Relaxed surfaces of Se12As4W3 (P31m)

Miller indices refer to the conventional cell with roughly a = 5.9 Å, c = 15.2 Å. A slab's termination, or an adsorbate's site, needn't be the most stable one. Unless it was free, the lattice is the bulk crystal's, which may come from another functional.

A (0001) slab (4 As, 12 Se and 3 W atoms), relaxed in r2SCAN+rVV10 with the first 5 atoms held:
19
Lattice="5.9521 0 0 -2.976 5.1547 0 0 0 26.8165" pbc="T T F"
Se 1.953 0 13.866
Se -0.976 1.691 13.866
Se 2 3.463 13.866
As 2.976 1.718 15.145
As 0 3.436 15.145
Se 3.969 0 7.338
Se 0.992 1.718 7.338
Se -1.984 3.437 7.338
W 1.984 0 8.957
W -0.992 1.719 8.957
W 1.984 3.436 8.957
Se 3.97 0 10.577
Se 0.991 1.717 10.577
Se -1.985 3.438 10.577
Se 3.984 0 18.287
Se 0.984 1.705 18.287
Se -1.992 3.45 18.287
As 2.976 1.718 19.572
As 0 3.436 19.572

A (10-10) slab (12 As, 36 Se and 9 W atoms), relaxed in r2SCAN+rVV10 with the first 19 atoms held:
57
Lattice="5.9521 0 0 0 15.1545 0 0 0 28.4902" pbc="T T F"
As 2.976 1.34 12.527
As 2.976 5.641 12.527
Se 0.988 8.719 12.533
W 4.959 10.335 12.525
Se 0.991 11.958 12.529
Se 4.976 0.06 12.554
Se 0.973 4.362 12.56
Se 1.953 0.06 14.245
Se 4.006 4.362 14.245
Se 3.975 8.719 14.245
W 1.987 10.335 14.245
Se 3.971 11.958 14.245
Se 4.976 0.06 15.936
Se 0.973 4.362 15.931
As 2.976 1.34 15.963
As 2.976 5.641 15.963
Se 0.988 8.719 15.957
W 4.959 10.335 15.966
Se 0.991 11.958 15.961
Se 3.554 4.035 6.782
Se 2.181 0.154 6.908
As 0.377 1.386 7.113
As 5.233 5.345 7.207
Se 3.932 8.683 7.539
Se 3.967 11.987 7.49
W 2.266 10.4 8.1
Se 0.805 4.021 8.715
Se 4.939 0.307 8.79
W 5.088 10.348 9.139
Se 0.924 8.583 9.202
Se 0.902 12.15 9.252
As 0.078 5.436 10.591
Se 2.02 0.156 10.671
As 5.916 1.357 10.738
Se 3.879 4.41 10.667
Se 3.96 8.752 10.837
W 1.926 10.341 10.836
Se 3.957 11.935 10.85
Se 3.957 11.935 17.64
Se 3.96 8.752 17.654
W 1.926 10.341 17.654
Se 2.02 0.156 17.819
As 5.916 1.357 17.753
Se 3.879 4.41 17.824
As 0.078 5.436 17.9
Se 0.902 12.15 19.238
Se 0.924 8.583 19.288
W 5.088 10.348 19.351
Se 4.939 0.307 19.7
Se 0.805 4.021 19.776
W 2.266 10.4 20.391
Se 3.932 8.683 20.951
Se 3.967 11.987 21
As 5.233 5.345 21.284
As 0.377 1.386 21.377
Se 2.181 0.154 21.582
Se 3.554 4.035 21.708

A (11-26) slab (24 As, 72 Se and 18 W atoms), relaxed in r2SCAN+rVV10 with the first 43 atoms held:
114
Lattice="10.3093 0 0 0 23.4202 0 0 0 26.5199" pbc="T T F"
As 1.718 10.457 11.221
As 8.591 10.457 11.221
Se 1.712 15.471 11.44
Se 5.155 15.48 11.447
Se 8.598 15.471 11.44
As 3.436 5.405 12.575
As 6.873 5.405 12.575
Se 3.469 10.372 12.826
Se 6.84 10.372 12.826
W 1.72 19.544 12.777
W 5.155 19.547 12.78
W 8.589 19.544 12.777
Se 1.716 22.107 12.824
Se 5.155 22.11 12.826
Se 8.593 22.107 12.824
Se 1.691 3.833 12.919
Se 5.155 3.797 12.889
Se 8.618 3.833 12.919
Se 0 10.415 12.863
As 3.436 12.726 13.147
As 6.873 12.726 13.147
Se 0 17.749 13.373
Se 3.443 17.74 13.366
Se 6.866 17.74 13.366
As 1.718 7.674 14.501
As 8.591 7.674 14.501
Se 3.439 0.956 14.749
Se 6.871 0.956 14.749
W 0 21.816 14.705
W 3.434 21.813 14.703
W 6.875 21.813 14.703
Se 0 0.959 14.752
Se 0 6.066 14.814
Se 3.463 6.102 14.844
Se 6.846 6.102 14.844
Se 1.685 12.641 14.752
Se 8.624 12.641 14.752
Se 5.155 12.684 14.788
As 1.718 14.995 15.073
As 8.591 14.995 15.073
Se 1.712 20.009 15.291
Se 5.155 20.018 15.298
Se 8.598 20.009 15.291
As 0.817 6.037 7.293
Se 6.868 14.136 7.49
Se 3.573 14.157 8.343
Se 2.876 5.788 8.379
Se 10.153 14.116 8.354
As 3.138 0.337 8.577
Se 7.663 5.631 8.621
As 7.069 0.298 8.704
Se 8.614 22.033 8.722
Se 5.091 22.296 8.735
Se 1.615 22.057 8.792
As 3.352 8.108 8.937
Se 1.715 17.781 8.945
As 7.151 8.004 9.005
W 1.7 15.354 9.043
Se 5.161 17.886 8.983
Se 8.586 17.89 8.982
W 5.632 15.522 9.069
W 8.12 15.524 9.063
Se 9.913 5.425 9.233
Se 5.22 7.735 10.406
As 8.447 2.796 10.729
As 1.726 2.93 10.653
Se 1.788 8.099 10.745
Se 3.456 1.309 10.845
Se 8.657 8.095 10.851
W 0.023 17.363 10.866
W 3.41 17.365 10.863
W 6.875 17.438 10.897
Se 0.007 19.907 10.933
Se 3.428 19.91 10.932
Se 10.304 1.321 10.952
Se 6.872 19.971 10.95
Se 6.833 1.092 11.058
As 3.37 10.263 16.359
Se 1.68 3.122 16.547
Se 8.63 3.122 16.547
As 7.007 10.225 16.527
W 1.699 0.507 16.586
W 5.155 0.533 16.589
W 8.61 0.506 16.587
Se 3.561 15.141 16.574
Se 6.854 15.058 16.696
Se 5.155 3.114 16.78
Se 8.566 8.442 16.814
Se 1.718 8.583 16.761
Se 0.03 14.713 16.897
Se 5.153 8.796 16.962
As 6.908 17.449 17.034
As 3.425 17.512 17.024
As 0.019 17.34 17.181
Se 0 22.121 17.194
Se 3.45 22.163 17.201
Se 6.86 22.162 17.201
W 0 2.466 18.34
W 3.201 2.562 18.4
W 7.109 2.562 18.4
Se 3.495 11.432 18.502
Se 5.166 17.477 18.68
Se 7.013 11.14 18.79
As 1.871 13.105 18.793
Se 1.732 17.594 18.775
Se 8.611 17.628 18.764
Se 0.09 11.617 18.906
As 8.501 12.948 18.955
Se 5.155 1.017 19.131
Se 1.692 0.77 19.185
Se 8.618 0.77 19.185
Se -0.001 4.173 19.81
Se 3.359 4.27 19.862
Se 6.95 4.272 19.859

A (11-26) slab (24 As, 72 Se and 18 W atoms), relaxed in r2SCAN+rVV10 with the first 43 atoms held:
114
Lattice="10.3093 0 0 0 23.4202 0 0 0 26.5199" pbc="T T F"
As 1.718 10.457 11.221
As 8.591 10.457 11.221
Se 1.712 15.471 11.44
Se 5.155 15.48 11.447
Se 8.598 15.471 11.44
As 3.436 5.405 12.575
As 6.873 5.405 12.575
Se 3.469 10.372 12.826
Se 6.84 10.372 12.826
W 1.72 19.544 12.777
W 5.155 19.547 12.78
W 8.589 19.544 12.777
Se 1.716 22.107 12.824
Se 5.155 22.11 12.826
Se 8.593 22.107 12.824
Se 1.691 3.833 12.919
Se 5.155 3.797 12.889
Se 8.618 3.833 12.919
Se 0 10.415 12.863
As 3.436 12.726 13.147
As 6.873 12.726 13.147
Se 0 17.749 13.373
Se 3.443 17.74 13.366
Se 6.866 17.74 13.366
As 1.718 7.674 14.501
As 8.591 7.674 14.501
Se 3.439 0.956 14.749
Se 6.871 0.956 14.749
W 0 21.816 14.705
W 3.434 21.813 14.703
W 6.875 21.813 14.703
Se 0 0.959 14.752
Se 0 6.066 14.814
Se 3.463 6.102 14.844
Se 6.846 6.102 14.844
Se 1.685 12.641 14.752
Se 8.624 12.641 14.752
Se 5.155 12.684 14.788
As 1.718 14.995 15.073
As 8.591 14.995 15.073
Se 1.712 20.009 15.291
Se 5.155 20.018 15.298
Se 8.598 20.009 15.291
As 0.826 6.125 7.223
Se 6.871 14.129 7.496
Se 2.877 5.836 8.315
Se 10.179 14.196 8.305
Se 3.598 14.085 8.381
Se 7.671 5.677 8.542
As 3.163 0.367 8.596
As 7.079 0.341 8.672
Se 8.616 22.055 8.735
Se 5.11 22.318 8.728
Se 1.637 22.077 8.794
As 3.357 8.137 8.933
Se 1.72 17.781 8.945
As 7.145 8.033 8.997
W 1.751 15.354 9.044
Se 5.16 17.888 8.981
Se 8.584 17.886 8.982
Se 9.92 5.46 9.146
W 5.619 15.52 9.068
W 8.108 15.522 9.065
Se 5.22 7.708 10.393
As 8.456 2.84 10.709
As 1.742 2.94 10.653
Se 1.788 8.101 10.739
Se 8.658 8.098 10.838
Se 3.446 1.292 10.88
Se 10.301 1.345 10.928
W 0.024 17.362 10.864
W 3.412 17.364 10.863
W 6.872 17.437 10.897
Se 0.007 19.905 10.933
Se 3.429 19.909 10.932
Se 6.872 19.969 10.95
Se 6.837 1.128 11.016
As 3.354 10.26 16.382
Se 1.68 3.121 16.548
Se 8.629 3.12 16.547
As 6.995 10.239 16.487
W 1.7 0.506 16.586
W 5.155 0.532 16.589
W 8.609 0.505 16.586
Se 3.545 15.125 16.591
Se 6.836 15.069 16.675
Se 5.155 3.112 16.78
Se 8.571 8.474 16.8
Se 1.727 8.552 16.773
Se 0.021 14.703 16.899
Se 5.153 8.805 16.961
As 3.421 17.498 17.03
As 6.906 17.455 17.038
As 0.013 17.329 17.186
Se 0 22.121 17.194
Se 3.45 22.162 17.201
Se 6.86 22.161 17.201
W 0 2.466 18.34
W 3.202 2.562 18.4
W 7.107 2.562 18.4
Se 3.466 11.402 18.538
Se 6.981 11.206 18.728
Se 5.163 17.471 18.684
As 1.859 13.093 18.817
Se 1.727 17.589 18.779
Se 8.607 17.611 18.773
Se 0.062 11.622 18.906
As 8.496 12.989 18.92
Se 5.155 1.015 19.131
Se 1.692 0.77 19.184
Se 8.618 0.769 19.184
Se 0 4.172 19.811
Se 3.358 4.27 19.861
Se 6.951 4.271 19.86

A (10-13) slab (16 As, 48 Se and 12 W atoms), relaxed in r2SCAN+rVV10 with the first 28 atoms held:
76
Lattice="5.9521 0 0 2.976 21.6517 0 0 0 29.1296" pbc="T T F"
Se 4.976 9.441 12.039
W 1.983 2.323 12.182
Se 3.964 21.614 12.234
As 5.952 17.01 12.436
Se 6.925 14.864 12.748
As 2.976 10.318 12.972
Se 3.967 3.462 13.338
Se 2 8.176 13.28
W 4.959 1.099 13.382
Se 6.952 20.391 13.432
As 2.976 15.782 13.639
Se 4.006 13.66 13.928
As 5.952 9.09 14.175
Se 0.991 2.232 14.544
Se 4.929 6.968 14.463
Se 3.964 19.169 14.63
W 4.963 21.522 14.586
Se 6.925 12.456 15.108
Se 2 5.76 15.647
Se 3.971 1.006 15.745
Se 6.94 17.932 15.841
W 7.935 20.293 15.79
As 2.976 13.328 16.044
Se 3.949 11.182 16.356
As 5.952 6.636 16.58
Se 4.976 4.494 16.887
Se 3.967 21.432 16.946
W 4.959 19.069 16.989
Se 4.382 7.557 6.976
Se 0.986 4.646 7.48
Se 6.799 20.203 7.778
W 2.453 6.567 7.936
As 2.971 20.964 8.298
Se 2.028 13.848 8.505
Se 3.949 3.393 8.668
W 4.628 5.739 8.753
Se 3.816 18.848 8.894
As 5.803 14.525 8.981
Se 5.043 12.411 9.639
Se 0.992 2.284 9.869
W 2.005 4.576 9.925
Se 0.977 7.011 9.85
As 5.787 19.659 9.949
Se 6.874 17.537 10.252
As 2.962 13.036 10.631
Se 2.112 10.802 10.728
W 4.999 3.462 11.023
Se 3.974 1.137 11.053
Se 3.954 5.822 11.095
Se 3.945 16.185 11.478
Se 0.982 4.634 12.224
Se 3.948 16.763 16.937
As 6.012 11.954 17.282
Se 6.898 9.714 17.544
As 2.99 5.398 17.813
W 7.969 17.943 18.128
Se 6.935 20.266 18.128
Se 6.912 15.596 18.173
Se 1.987 3.276 18.408
Se 3.992 8.575 19.118
Se 3.981 14.392 19.274
W 4.918 16.799 19.258
Se 3.948 19.117 19.296
As 6.165 9.313 19.82
Se 1.026 7.053 20.104
Se 4.814 2.062 20.183
W 2.227 15.649 20.399
Se 6.908 17.88 20.468
As 2.741 3.248 20.666
Se 4.167 5.264 20.815
As 3.174 7.473 21.109
Se 1.485 0.092 21.549
Se 3.961 16.79 21.642
Se 7.025 14.271 21.753
As 5.384 1.494 22.384
Se 3.275 0.24 23.083
